Relaxed point defects in ZnP2 (P43212)

Each is one defect in a periodic cell, named by the atoms that it adds and removes. Nearby atoms may have rearranged, and its site needn't be the most stable one. Unless it was free, the lattice is the bulk crystal's, which may come from another functional.

One interstitial P atom (P65Zn32, charge +1), loosely relaxed in r2SCAN:
97
Lattice="10.1175 0 0 0 10.1175 0 0 0 18.4331" pbc="T T T"
Zn 3.255 0.771 0.899
Zn 8.291 0.789 0.924
Zn 8.297 5.845 0.923
Zn 3.256 5.878 0.918
P 1.551 4.207 1.034
P 6.614 4.146 1.075
P 1.557 9.201 1.074
P 6.602 9.21 1.084
P 2.502 2.635 2.164
P 7.522 2.583 2.279
P 5 5.037 2.295
P 10.045 5.033 2.3
P 2.468 7.649 2.285
P 7.524 7.649 2.273
P 4.979 10.078 2.316
P 10.061 10.093 2.291
Zn 0.799 1.816 3.521
P 9.165 3.446 3.49
P 4.07 3.478 3.472
P 4.093 8.505 3.518
P 9.163 8.511 3.485
Zn 5.743 1.778 3.637
Zn 0.731 6.806 3.655
Zn 5.783 6.811 3.657
Zn 8.168 9.433 5.374
P 1.836 1.097 5.504
Zn 8.356 4.326 5.509
Zn 3.346 4.388 5.514
Zn 3.334 9.384 5.549
P 6.557 1.018 5.717
P 1.625 6.043 5.685
P 6.688 6.031 5.677
P 9.948 0.824 6.237
P 0.063 5.078 6.838
P 5.069 0.065 6.948
P 2.553 2.639 6.907
P 7.479 2.632 6.94
P 5.113 5.164 6.887
P 2.508 7.652 6.915
P 7.582 7.668 6.916
P 9.557 9.557 7.748
P 0.97 3.527 8.104
P 5.922 3.541 8.14
P 6.01 8.567 8.135
Zn 4.263 1.815 8.32
Zn 9.306 6.667 8.306
Zn 4.311 6.896 8.286
Zn 9.28 2.011 8.365
P 1.007 8.243 8.366
Zn 6.852 4.249 10.179
Zn 1.858 4.28 10.164
Zn 6.89 9.334 10.167
P 3.518 0.901 10.331
P 8.564 0.939 10.343
P 8.551 5.915 10.345
P 3.538 5.983 10.317
Zn 1.858 9.307 10.292
P 2.61 2.475 11.514
P 7.654 2.5 11.55
P 0.096 5.081 11.54
P 7.678 7.527 11.5
P 5.15 0.033 11.551
P 0.077 0.056 11.561
P 5.14 5.103 11.556
P 2.642 7.51 11.575
P 0.984 6.648 12.75
P 6.064 6.664 12.741
P 0.989 1.619 12.752
P 6.036 1.605 12.753
Zn 4.35 3.308 12.901
Zn 9.423 3.311 12.91
Zn 4.391 8.355 12.921
Zn 9.415 8.354 12.898
Zn 1.76 0.7 14.769
Zn 6.821 0.698 14.767
Zn 1.756 5.753 14.776
Zn 6.815 5.757 14.768
P 3.45 4.069 14.924
P 8.509 4.076 14.92
P 3.457 9.133 14.916
P 8.513 9.127 14.918
P 2.589 2.444 16.15
P 7.649 2.446 16.143
P 5.022 4.972 16.111
P 10.076 4.972 16.111
P 2.592 7.508 16.141
P 7.649 7.504 16.146
P 5.03 10.028 16.105
P 10.083 10.029 16.111
P 4.167 1.532 17.327
P 9.214 1.537 17.338
P 4.163 6.605 17.329
P 9.214 6.596 17.339
Zn 0.786 3.231 17.48
Zn 5.853 3.227 17.484
Zn 0.794 8.282 17.484
Zn 5.856 8.289 17.485

One interstitial P atom (P65Zn32, charge +3), loosely relaxed in r2SCAN:
97
Lattice="10.1175 0 0 0 10.1175 0 0 0 18.4331" pbc="T T T"
Zn 3.294 0.549 0.736
Zn 8.286 0.775 0.909
P 1.426 2.162 0.902
Zn 8.234 5.874 0.912
Zn 3.355 5.966 0.948
P 6.6 4.133 1.07
P 1.516 9.118 1.112
P 6.581 9.221 1.082
P 1.579 4.324 1.388
P 7.507 2.562 2.257
P 5.032 5.031 2.328
P 7.506 7.67 2.286
P 4.937 10.081 2.305
P 10.025 10.082 2.31
P 9.896 5.065 2.388
P 2.432 7.606 2.354
P 2.343 2.878 2.781
P 9.053 3.444 3.545
P 4.067 8.514 3.534
P 9.107 8.519 3.542
P 4.271 3.477 3.606
Zn 5.837 1.675 3.68
Zn 0.653 6.829 3.75
Zn 5.79 6.85 3.695
Zn 0.54 1.71 3.841
Zn 8.349 4.34 5.598
Zn 3.329 4.355 5.607
Zn 3.33 9.376 5.582
Zn 8.376 9.405 5.587
P 6.685 0.959 5.719
P 1.613 6.011 5.715
P 6.679 6.035 5.711
P 1.618 0.929 5.765
P 5.111 0.068 6.908
P 2.47 2.587 6.935
P 7.533 2.591 6.947
P 0.047 5.111 6.907
P 5.114 5.144 6.921
P 2.475 7.643 6.936
P 7.539 7.647 6.944
P 0.037 0.058 6.952
P 0.911 3.496 8.141
P 5.97 3.507 8.136
P 0.914 8.538 8.143
P 5.977 8.565 8.134
Zn 4.288 1.818 8.279
Zn 9.325 1.823 8.301
Zn 4.276 6.89 8.285
Zn 9.345 6.864 8.282
Zn 1.837 4.28 10.152
Zn 6.889 4.26 10.154
Zn 1.823 9.313 10.16
Zn 6.889 9.329 10.154
P 3.501 0.896 10.287
P 8.567 0.9 10.304
P 3.516 5.967 10.29
P 8.569 5.957 10.299
P 0.075 0.033 11.519
P 5.128 0.035 11.507
P 2.602 2.462 11.491
P 7.655 2.46 11.498
P 0.081 5.099 11.519
P 5.139 5.1 11.512
P 2.601 7.521 11.491
P 7.66 7.524 11.487
P 0.961 1.621 12.696
P 6.016 1.607 12.704
P 0.976 6.664 12.716
P 6.035 6.663 12.712
Zn 4.359 3.312 12.83
Zn 9.396 3.314 12.847
Zn 4.349 8.355 12.842
Zn 9.415 8.352 12.844
Zn 1.729 0.646 14.687
Zn 6.814 0.664 14.682
Zn 1.731 5.771 14.729
Zn 6.799 5.754 14.73
P 3.45 4.093 14.867
P 8.485 4.064 14.873
P 3.436 9.103 14.875
P 8.496 9.09 14.873
P 2.641 2.415 16.009
P 7.583 2.436 16.069
P 5.01 4.963 16.098
P 10.043 4.989 16.074
P 2.572 7.499 16.123
P 7.63 7.49 16.125
P 5.015 10.005 16.06
P 10.056 10.001 16.068
Zn 0.734 3.108 17.162
P 4.192 1.531 17.253
P 9.114 1.487 17.262
P 4.155 6.601 17.303
P 9.192 6.593 17.335
Zn 5.864 3.24 17.471
Zn 0.773 8.27 17.468
Zn 5.857 8.28 17.484

One interstitial P atom (P65Zn32, charge -1), loosely relaxed in r2SCAN:
97
Lattice="10.1175 0 0 0 10.1175 0 0 0 18.4331" pbc="T T T"
P 0.27 1.721 0.087
Zn 3.162 0.814 0.911
Zn 8.287 5.845 0.951
Zn 3.363 5.991 1.029
Zn 8.177 0.742 1.115
P 6.607 4.138 1.108
P 1.499 9.229 1.11
P 1.701 4.37 1.185
P 6.53 9.157 1.159
P 7.481 2.591 2.345
P 2.464 2.655 2.273
P 10.049 5.043 2.319
P 7.496 7.612 2.347
P 4.934 10.082 2.345
P 5.037 5.03 2.373
P 2.424 7.671 2.351
P 9.962 10.036 2.378
P 4.087 3.464 3.533
P 9.155 3.457 3.5
Zn 0.709 1.749 3.616
P 9.129 8.432 3.607
P 4.044 8.531 3.57
Zn 5.736 1.753 3.696
Zn 0.698 6.78 3.705
Zn 5.747 6.836 3.724
Zn 8.382 4.353 5.534
Zn 3.322 4.358 5.551
Zn 3.299 9.428 5.581
Zn 8.362 9.401 5.58
P 1.606 0.996 5.687
P 6.669 0.976 5.709
P 1.629 6.04 5.717
P 6.682 6.049 5.724
P 0.052 0.087 6.9
P 5.108 0.081 6.915
P 2.484 2.607 6.927
P 7.546 2.605 6.927
P 0.059 5.137 6.902
P 5.117 5.137 6.908
P 2.482 7.669 6.949
P 7.538 7.665 6.965
P 0.926 3.516 8.132
P 5.985 3.511 8.13
P 0.918 8.583 8.138
P 5.971 8.578 8.149
Zn 4.28 1.83 8.274
Zn 9.343 1.829 8.275
Zn 4.283 6.886 8.275
Zn 9.349 6.883 8.274
Zn 6.915 4.248 10.147
Zn 1.857 4.254 10.153
Zn 1.851 9.323 10.158
Zn 6.906 9.324 10.158
P 3.539 0.903 10.301
P 8.602 0.902 10.304
P 8.607 5.931 10.281
P 3.543 5.959 10.293
P 0.105 0.028 11.538
P 5.159 0.03 11.531
P 2.629 2.46 11.505
P 7.692 2.463 11.503
P 0.114 5.08 11.527
P 5.171 5.091 11.513
P 2.639 7.522 11.493
P 7.681 7.495 11.454
P 1.004 1.596 12.739
P 6.059 1.6 12.719
P 1.018 6.649 12.718
P 6.072 6.648 12.724
Zn 9.425 8.301 12.81
Zn 4.39 3.304 12.859
Zn 9.44 3.297 12.89
Zn 4.371 8.36 12.903
Zn 6.801 0.672 14.739
Zn 1.732 0.738 14.818
Zn 6.837 5.715 14.758
Zn 1.802 5.769 14.755
P 8.439 9.013 14.773
P 8.554 4.048 14.923
P 3.515 4.087 14.874
P 3.448 9.14 14.929
P 10.007 9.889 15.974
P 7.627 2.429 16.108
P 2.603 2.517 16.139
P 5.05 4.975 16.118
P 10.098 5.034 16.1
P 7.616 7.476 16.12
P 5.017 10.046 16.118
P 2.596 7.506 16.163
P 8.854 1.052 17.255
P 4.149 1.562 17.337
P 4.178 6.608 17.342
P 9.19 6.605 17.337
Zn 5.865 3.214 17.497
Zn 1.037 3.589 17.544
Zn 0.778 8.289 17.495
Zn 5.864 8.31 17.494

One interstitial P atom (P65Zn32, charge +2, atomic moments summing to 0.6 μB), loosely relaxed in r2SCAN:
97
Lattice="10.1175 0 0 0 10.1175 0 0 0 18.4331" pbc="T T T"
Zn 3.284 0.554 0.729
Zn 8.287 0.771 0.9
Zn 8.224 5.87 0.895
Zn 3.346 5.969 0.95
P 1.449 2.193 0.954
P 6.594 4.131 1.053
P 1.508 9.12 1.114
P 6.572 9.22 1.077
P 1.572 4.351 1.417
P 7.498 2.561 2.241
P 5.033 5.037 2.316
P 7.491 7.664 2.278
P 4.93 10.084 2.305
P 10.014 10.082 2.318
P 9.873 5.078 2.391
P 2.427 7.614 2.355
P 2.308 2.937 2.847
P 9.029 3.451 3.543
P 4.062 8.521 3.539
P 9.094 8.517 3.533
P 4.276 3.489 3.606
Zn 5.831 1.681 3.672
Zn 0.646 6.835 3.749
Zn 5.78 6.849 3.691
Zn 0.502 1.707 3.855
Zn 3.33 4.356 5.609
Zn 8.329 4.353 5.593
Zn 3.31 9.392 5.582
Zn 8.368 9.399 5.585
P 6.681 0.964 5.715
P 1.61 6.017 5.712
P 6.66 6.046 5.71
P 1.6 0.94 5.759
P 0.033 0.05 6.947
P 5.102 0.076 6.902
P 2.467 2.591 6.938
P 7.531 2.595 6.944
P 0.037 5.116 6.896
P 5.109 5.148 6.931
P 2.472 7.646 6.939
P 7.53 7.654 6.944
P 0.909 3.508 8.135
P 5.97 3.509 8.137
P 0.911 8.539 8.149
P 5.97 8.577 8.134
Zn 4.278 1.823 8.277
Zn 9.329 1.824 8.291
Zn 4.275 6.898 8.291
Zn 9.332 6.863 8.276
Zn 1.838 4.27 10.151
Zn 6.899 4.26 10.152
Zn 1.834 9.314 10.158
Zn 6.893 9.324 10.154
P 3.514 0.896 10.287
P 8.573 0.901 10.299
P 3.52 5.964 10.293
P 8.581 5.952 10.295
P 0.079 0.028 11.515
P 5.135 0.029 11.513
P 2.607 2.461 11.484
P 7.664 2.462 11.493
P 0.088 5.091 11.519
P 5.149 5.097 11.509
P 2.608 7.52 11.495
P 7.669 7.519 11.482
P 0.978 1.601 12.7
P 6.028 1.603 12.701
P 0.985 6.656 12.719
P 6.049 6.656 12.713
Zn 4.361 3.307 12.831
Zn 9.416 3.298 12.847
Zn 4.363 8.344 12.847
Zn 9.42 8.344 12.843
Zn 1.745 0.637 14.684
Zn 6.82 0.657 14.678
Zn 1.743 5.759 14.737
Zn 6.81 5.754 14.735
P 3.463 4.083 14.861
P 8.502 4.06 14.873
P 3.447 9.09 14.877
P 8.507 9.085 14.872
P 2.641 2.404 16.009
P 5.031 9.994 16.048
P 7.596 2.43 16.065
P 5.017 4.961 16.09
P 10.055 4.979 16.084
P 2.575 7.494 16.131
P 7.634 7.49 16.127
P 10.065 9.995 16.066
P 4.191 1.515 17.243
Zn 0.756 3.098 17.184
P 9.127 1.484 17.259
P 4.156 6.592 17.308
P 9.197 6.589 17.332
Zn 5.858 3.224 17.454
Zn 0.774 8.269 17.472
Zn 5.854 8.281 17.477

Zn in place of one P atom (P63Zn33, charge +1), relaxed in r2SCAN:
96
Lattice="10.1175 0 0 0 10.1175 0 0 0 18.4331" pbc="T T T"
Zn 3.233 0.793 0.926
Zn 8.263 0.797 0.912
Zn 3.228 5.88 0.916
Zn 8.271 5.867 0.933
P 1.533 4.201 1.047
P 6.578 4.172 1.073
P 1.54 9.214 1.074
P 6.579 9.215 1.097
P 2.454 2.632 2.21
P 7.491 2.602 2.259
P 4.962 5.045 2.307
P 10.027 5.051 2.297
P 2.448 7.658 2.283
P 7.503 7.666 2.303
P 4.959 10.082 2.333
P 10.031 10.106 2.279
Zn 0.696 1.829 3.539
P 4.051 3.476 3.494
P 9.119 3.473 3.472
P 4.055 8.514 3.533
P 9.175 8.529 3.49
Zn 5.742 1.784 3.64
Zn 0.728 6.807 3.669
Zn 5.743 6.819 3.673
Zn 8.086 9.33 5.369
P 1.678 1.141 5.499
Zn 3.317 4.396 5.536
Zn 8.361 4.361 5.497
Zn 3.253 9.465 5.535
P 6.628 1.02 5.702
P 6.664 6.042 5.688
P 1.616 6.077 5.718
P 5.078 0.081 6.896
P 2.483 2.623 6.894
P 7.537 2.629 6.909
P 0.034 5.129 6.858
P 5.109 5.148 6.901
P 7.542 7.661 6.94
Zn 0.488 10.008 6.911
P 2.447 7.683 7.005
P 5.966 3.512 8.12
P 0.938 3.554 8.108
P 5.97 8.585 8.12
Zn 4.254 1.819 8.276
Zn 9.276 6.765 8.302
Zn 4.287 6.891 8.289
P 0.867 8.358 8.348
Zn 9.211 2.12 8.488
Zn 6.876 4.229 10.17
Zn 1.847 4.276 10.165
Zn 1.858 9.29 10.241
Zn 6.88 9.292 10.165
P 3.522 0.892 10.304
P 8.597 0.855 10.333
P 8.555 5.913 10.331
P 3.537 5.967 10.317
P 5.145 0.022 11.537
P 7.676 2.444 11.511
P 2.615 2.463 11.5
P 0.091 5.079 11.539
P 5.151 5.082 11.545
P 7.674 7.507 11.504
P 0.108 0.025 11.574
P 2.639 7.504 11.559
P 0.993 1.614 12.745
P 6.043 1.589 12.731
P 0.985 6.644 12.745
P 6.055 6.652 12.739
Zn 4.353 3.298 12.896
Zn 9.415 3.301 12.9
Zn 4.381 8.349 12.918
Zn 9.413 8.339 12.901
Zn 1.755 0.701 14.77
Zn 6.81 0.697 14.761
Zn 1.749 5.751 14.775
Zn 6.81 5.758 14.767
P 3.442 4.063 14.918
P 8.499 4.072 14.915
P 3.451 9.132 14.919
P 8.502 9.125 14.913
P 7.633 2.448 16.139
P 5.012 4.972 16.104
P 10.066 4.972 16.112
P 2.58 7.508 16.142
P 7.64 7.506 16.147
P 5.02 10.033 16.112
P 10.07 10.03 16.106
P 2.582 2.443 16.153
P 4.153 1.535 17.341
P 9.201 1.538 17.331
P 4.15 6.601 17.329
P 9.202 6.598 17.343
Zn 0.778 3.231 17.483
Zn 5.838 3.234 17.483
Zn 0.782 8.288 17.484
Zn 5.845 8.288 17.487

Zn in place of one P atom (P63Zn33, charge -1), relaxed in r2SCAN:
96
Lattice="10.1175 0 0 0 10.1175 0 0 0 18.4331" pbc="T T T"
Zn 3.222 0.78 0.937
Zn 3.226 5.882 0.94
Zn 8.284 0.79 0.951
P 1.528 4.202 1.049
Zn 8.288 5.874 0.958
P 6.601 4.164 1.083
P 1.528 9.203 1.097
P 6.603 9.204 1.103
P 2.449 2.631 2.206
P 7.504 2.596 2.286
P 4.976 5.042 2.306
P 10.031 5.045 2.323
P 2.442 7.649 2.305
P 7.53 7.673 2.335
P 4.967 10.072 2.315
P 10.039 10.106 2.326
P 4.049 3.477 3.479
P 9.144 3.458 3.508
P 4.09 8.498 3.514
Zn 0.756 1.801 3.623
Zn 5.714 1.778 3.647
P 9.144 8.582 3.584
Zn 0.698 6.833 3.715
Zn 5.771 6.811 3.686
P 1.807 1.019 5.502
Zn 3.306 4.37 5.54
Zn 8.369 4.352 5.547
Zn 3.332 9.375 5.55
Zn 8.239 9.551 5.607
P 6.544 1.04 5.705
P 1.624 6.033 5.724
P 6.684 6.054 5.708
P 2.489 2.582 6.846
Zn 0.193 0.102 6.899
P 5.065 0.064 6.939
P 7.459 2.63 6.911
P 0.045 5.102 6.911
P 5.094 5.161 6.888
P 7.572 7.685 6.94
P 2.526 7.625 6.955
P 0.864 3.433 8.096
P 5.921 3.54 8.125
P 6 8.577 8.145
Zn 9.181 1.825 8.217
P 0.951 8.473 8.176
Zn 4.222 1.831 8.273
Zn 4.299 6.886 8.274
Zn 9.386 6.856 8.301
Zn 1.816 4.242 10.101
Zn 6.874 4.251 10.153
Zn 1.825 9.27 10.166
Zn 6.894 9.329 10.166
P 3.507 0.895 10.315
P 8.58 0.904 10.295
P 8.568 5.945 10.308
P 3.526 5.958 10.301
P 0.086 0.033 11.527
P 5.139 0.035 11.542
P 2.605 2.47 11.502
P 7.662 2.458 11.508
P 0.088 5.079 11.522
P 5.138 5.087 11.543
P 2.625 7.506 11.532
P 7.671 7.518 11.503
P 0.979 1.601 12.728
P 6.034 1.605 12.742
P 0.98 6.646 12.732
P 6.044 6.659 12.733
Zn 4.347 3.302 12.891
Zn 9.411 3.301 12.88
Zn 4.362 8.357 12.893
Zn 9.416 8.359 12.877
Zn 1.747 0.704 14.753
Zn 6.809 0.699 14.757
Zn 1.747 5.758 14.758
Zn 6.803 5.758 14.755
P 3.443 4.067 14.922
P 8.498 4.069 14.909
P 3.448 9.131 14.914
P 8.51 9.126 14.913
P 7.639 2.444 16.144
P 5.011 4.974 16.115
P 10.064 4.973 16.104
P 2.582 7.507 16.143
P 7.639 7.503 16.142
P 5.017 10.028 16.113
P 10.073 10.03 16.114
P 2.579 2.441 16.15
P 4.145 1.53 17.344
P 9.199 1.534 17.347
P 4.145 6.602 17.342
P 9.2 6.595 17.342
Zn 0.775 3.235 17.484
Zn 5.844 3.23 17.494
Zn 0.785 8.285 17.496
Zn 5.854 8.286 17.499

P in place of one Zn atom (P65Zn31, charge +1), loosely relaxed in r2SCAN:
96
Lattice="10.1175 0 0 0 10.1175 0 0 0 18.4331" pbc="T T T"
Zn 8.255 0.809 0.914
Zn 3.241 5.821 0.936
Zn 8.324 5.819 0.939
Zn 3.276 0.849 0.964
P 1.605 4.067 1.099
P 6.618 4.146 1.082
P 6.614 9.196 1.087
P 1.57 9.262 1.16
P 7.485 2.571 2.293
P 5.009 5.031 2.308
P 10.104 4.989 2.307
P 2.455 7.642 2.288
P 7.532 7.624 2.276
P 5.001 10.071 2.321
P 2.469 2.549 2.355
P 9.99 10.078 2.369
P 4.097 3.465 3.499
P 9.13 3.465 3.502
P 9.129 8.448 3.549
P 4.101 8.49 3.494
Zn 5.738 1.757 3.694
Zn 0.726 6.785 3.677
Zn 5.793 6.798 3.671
P 9.976 1.412 4.101
Zn 3.336 4.388 5.502
Zn 3.345 9.373 5.506
Zn 8.352 9.461 5.532
Zn 8.374 4.349 5.594
P 1.541 0.964 5.651
P 6.635 0.983 5.708
P 6.684 6.044 5.7
P 1.62 6.053 5.701
P 2.413 2.633 6.826
P 0.018 0.072 6.945
P 5.071 0.086 6.897
P 7.511 2.601 6.94
P 0.051 5.164 6.903
P 5.102 5.153 6.89
P 2.482 7.683 6.919
P 7.539 7.683 6.923
P 0.91 3.527 8.111
P 5.945 3.527 8.129
P 0.93 8.587 8.138
P 5.972 8.585 8.122
Zn 4.233 1.833 8.255
Zn 9.312 1.851 8.3
Zn 4.281 6.895 8.275
Zn 9.325 6.907 8.281
Zn 1.836 4.281 10.159
Zn 6.882 4.279 10.163
Zn 1.83 9.342 10.173
Zn 6.887 9.344 10.161
P 3.503 0.931 10.302
P 8.581 0.923 10.318
P 3.525 5.983 10.301
P 8.58 5.981 10.302
P 0.084 0.052 11.546
P 5.134 0.058 11.526
P 2.606 2.493 11.509
P 7.666 2.487 11.511
P 0.083 5.106 11.533
P 5.142 5.112 11.54
P 2.612 7.544 11.504
P 7.671 7.547 11.502
P 0.986 1.621 12.738
P 6.04 1.617 12.731
P 0.988 6.674 12.73
P 6.048 6.681 12.731
Zn 4.353 3.318 12.894
Zn 9.413 3.316 12.895
Zn 4.353 8.377 12.893
Zn 9.415 8.371 12.894
Zn 1.753 0.705 14.758
Zn 6.811 0.707 14.756
Zn 1.75 5.772 14.764
Zn 6.813 5.767 14.758
P 3.451 4.084 14.922
P 8.517 4.082 14.927
P 3.447 9.133 14.93
P 8.51 9.13 14.927
P 2.59 2.448 16.139
P 7.645 2.453 16.146
P 5.019 4.987 16.116
P 10.088 4.975 16.126
P 5.022 10.036 16.115
P 10.076 10.039 16.119
P 2.576 7.52 16.171
P 7.651 7.502 16.157
P 4.152 1.543 17.341
P 9.212 1.545 17.344
P 4.146 6.6 17.354
P 9.222 6.599 17.356
Zn 0.806 3.222 17.493
Zn 5.845 3.231 17.481
Zn 0.78 8.319 17.524
Zn 5.849 8.287 17.484

P in place of one Zn atom (P65Zn31, charge +3), relaxed in r2SCAN:
96
Lattice="10.1175 0 0 0 10.1175 0 0 0 18.4331" pbc="T T T"
Zn 8.226 0.811 0.841
Zn 3.274 0.736 0.89
Zn 3.217 5.795 0.916
Zn 8.292 5.839 0.948
P 1.462 4.087 1.078
P 6.596 4.117 1.116
P 1.578 9.2 1.09
P 6.609 9.198 1.078
P 10.04 10.093 2.245
P 2.401 2.538 2.297
P 7.485 2.526 2.294
P 4.941 4.954 2.335
P 2.448 7.614 2.28
P 7.562 7.671 2.29
P 4.984 10.055 2.313
P 10.063 5 2.37
P 9.146 3.398 3.517
P 4.097 8.464 3.485
P 0.699 1.714 3.599
P 4.053 3.409 3.588
P 9.169 8.546 3.556
Zn 5.739 1.706 3.698
Zn 0.731 6.833 3.704
Zn 5.796 6.781 3.661
Zn 3.403 9.337 5.528
Zn 8.405 4.318 5.643
Zn 3.325 4.424 5.57
Zn 8.338 9.447 5.553
P 1.671 0.995 5.699
P 6.663 0.999 5.708
P 6.71 6.027 5.676
P 1.618 6.065 5.712
P 0.02 0.146 6.864
P 5.104 0.09 6.904
P 2.449 2.657 6.893
P 0.062 5.173 6.926
P 5.124 5.165 6.884
P 2.483 7.689 6.929
P 7.551 7.679 6.906
P 7.52 2.596 6.967
P 0.907 3.53 8.134
P 5.957 3.543 8.13
P 0.924 8.646 8.092
P 5.99 8.582 8.115
Zn 4.29 1.83 8.307
Zn 9.325 1.849 8.326
Zn 4.29 6.899 8.288
Zn 9.335 6.934 8.293
Zn 1.843 4.286 10.175
Zn 6.885 4.284 10.17
Zn 6.89 9.341 10.169
Zn 1.824 9.352 10.164
P 3.501 0.93 10.311
P 8.582 0.911 10.321
P 3.527 5.979 10.299
P 8.579 5.989 10.297
P 0.084 0.045 11.549
P 5.13 0.054 11.526
P 2.605 2.494 11.512
P 7.668 2.486 11.503
P 0.081 5.111 11.525
P 5.141 5.113 11.54
P 2.604 7.547 11.489
P 7.667 7.547 11.504
P 0.984 1.621 12.735
P 6.04 1.616 12.722
P 0.989 6.675 12.722
P 6.041 6.685 12.729
Zn 4.357 3.313 12.889
Zn 9.415 3.315 12.879
Zn 4.345 8.377 12.885
Zn 9.414 8.365 12.891
Zn 1.748 0.704 14.75
Zn 6.799 0.697 14.744
Zn 1.749 5.767 14.75
Zn 6.803 5.768 14.751
P 3.446 4.076 14.918
P 8.497 4.078 14.902
P 3.443 9.133 14.933
P 8.49 9.115 14.921
P 2.576 2.452 16.14
P 7.623 2.455 16.12
P 5.012 4.979 16.114
P 10.066 4.975 16.1
P 5.011 10.033 16.126
P 10.061 10.031 16.097
P 2.577 7.509 16.159
P 7.629 7.494 16.157
P 9.192 1.541 17.304
P 4.149 1.562 17.339
Zn 0.756 3.207 17.429
P 4.138 6.584 17.354
P 9.2 6.579 17.351
Zn 5.854 3.236 17.472
Zn 0.754 8.283 17.455
Zn 5.837 8.277 17.483

P in place of one Zn atom (P65Zn31, charge -1), loosely relaxed in r2SCAN:
96
Lattice="10.1175 0 0 0 10.1175 0 0 0 18.4331" pbc="T T T"
Zn 8.113 0.795 0.83
Zn 8.26 5.845 0.924
Zn 3.215 0.873 0.997
P 6.477 4.247 0.968
Zn 3.161 5.847 0.95
P 1.554 4.074 1.137
P 6.515 9.176 1.097
P 1.482 9.314 1.158
P 7.312 2.618 2.113
P 9.813 0.044 2.288
P 10.007 4.978 2.273
P 4.937 5.085 2.301
P 7.482 7.631 2.283
P 2.381 7.687 2.284
P 2.442 2.556 2.412
P 4.931 10.062 2.353
P 8.911 3.393 3.344
P 4.085 3.476 3.49
P 4.032 8.491 3.536
P 9.09 8.491 3.506
Zn 5.726 1.76 3.68
Zn 0.657 6.779 3.662
Zn 5.75 6.814 3.676
P 9.921 1.567 3.879
Zn 3.373 4.334 5.549
Zn 8.404 4.319 5.488
Zn 8.497 9.539 5.529
Zn 3.394 9.373 5.628
P 6.713 0.992 5.689
P 1.66 6.032 5.68
P 6.728 6.055 5.679
P 1.808 0.955 5.795
P 0.092 5.094 6.846
P 0.206 0.076 6.927
P 5.181 0.085 6.933
P 7.618 2.598 6.91
P 5.183 5.133 6.894
P 7.628 7.684 6.888
P 2.601 2.605 6.996
P 2.533 7.614 6.957
P 0.984 3.517 8.123
P 6.08 3.527 8.126
P 6.072 8.564 8.122
Zn 9.379 6.845 8.236
P 0.969 8.518 8.157
Zn 4.384 1.849 8.323
Zn 9.415 1.811 8.26
Zn 4.359 6.875 8.271
Zn 1.871 4.289 10.146
Zn 6.95 4.277 10.164
Zn 1.874 9.31 10.16
Zn 6.94 9.328 10.157
P 3.564 0.903 10.307
P 8.624 0.918 10.299
P 3.575 5.977 10.308
P 8.628 5.973 10.299
P 0.122 0.044 11.534
P 5.181 0.033 11.542
P 2.645 2.474 11.49
P 7.709 2.472 11.509
P 0.126 5.106 11.539
P 5.188 5.098 11.539
P 2.658 7.527 11.52
P 7.715 7.532 11.499
P 1.018 1.617 12.724
P 6.069 1.613 12.728
P 1.013 6.678 12.736
P 6.084 6.674 12.726
Zn 4.373 3.311 12.882
Zn 9.448 3.318 12.891
Zn 4.392 8.366 12.901
Zn 9.442 8.375 12.889
Zn 1.747 0.705 14.756
Zn 6.8 0.701 14.756
Zn 1.719 5.773 14.777
Zn 6.812 5.772 14.756
P 3.404 4.072 14.886
P 8.512 4.09 14.909
P 3.438 9.126 14.915
P 8.495 9.126 14.908
P 2.556 2.45 16.145
P 7.618 2.468 16.117
P 4.97 4.998 16.054
P 10.064 4.979 16.141
P 5.002 10.032 16.112
P 10.055 10.044 16.098
P 2.545 7.527 16.162
P 7.627 7.512 16.156
P 4.121 1.54 17.343
P 9.167 1.544 17.315
P 4.103 6.582 17.336
Zn 5.782 3.256 17.417
P 9.197 6.62 17.354
Zn 0.774 3.224 17.535
Zn 0.769 8.346 17.545
Zn 5.8 8.268 17.494
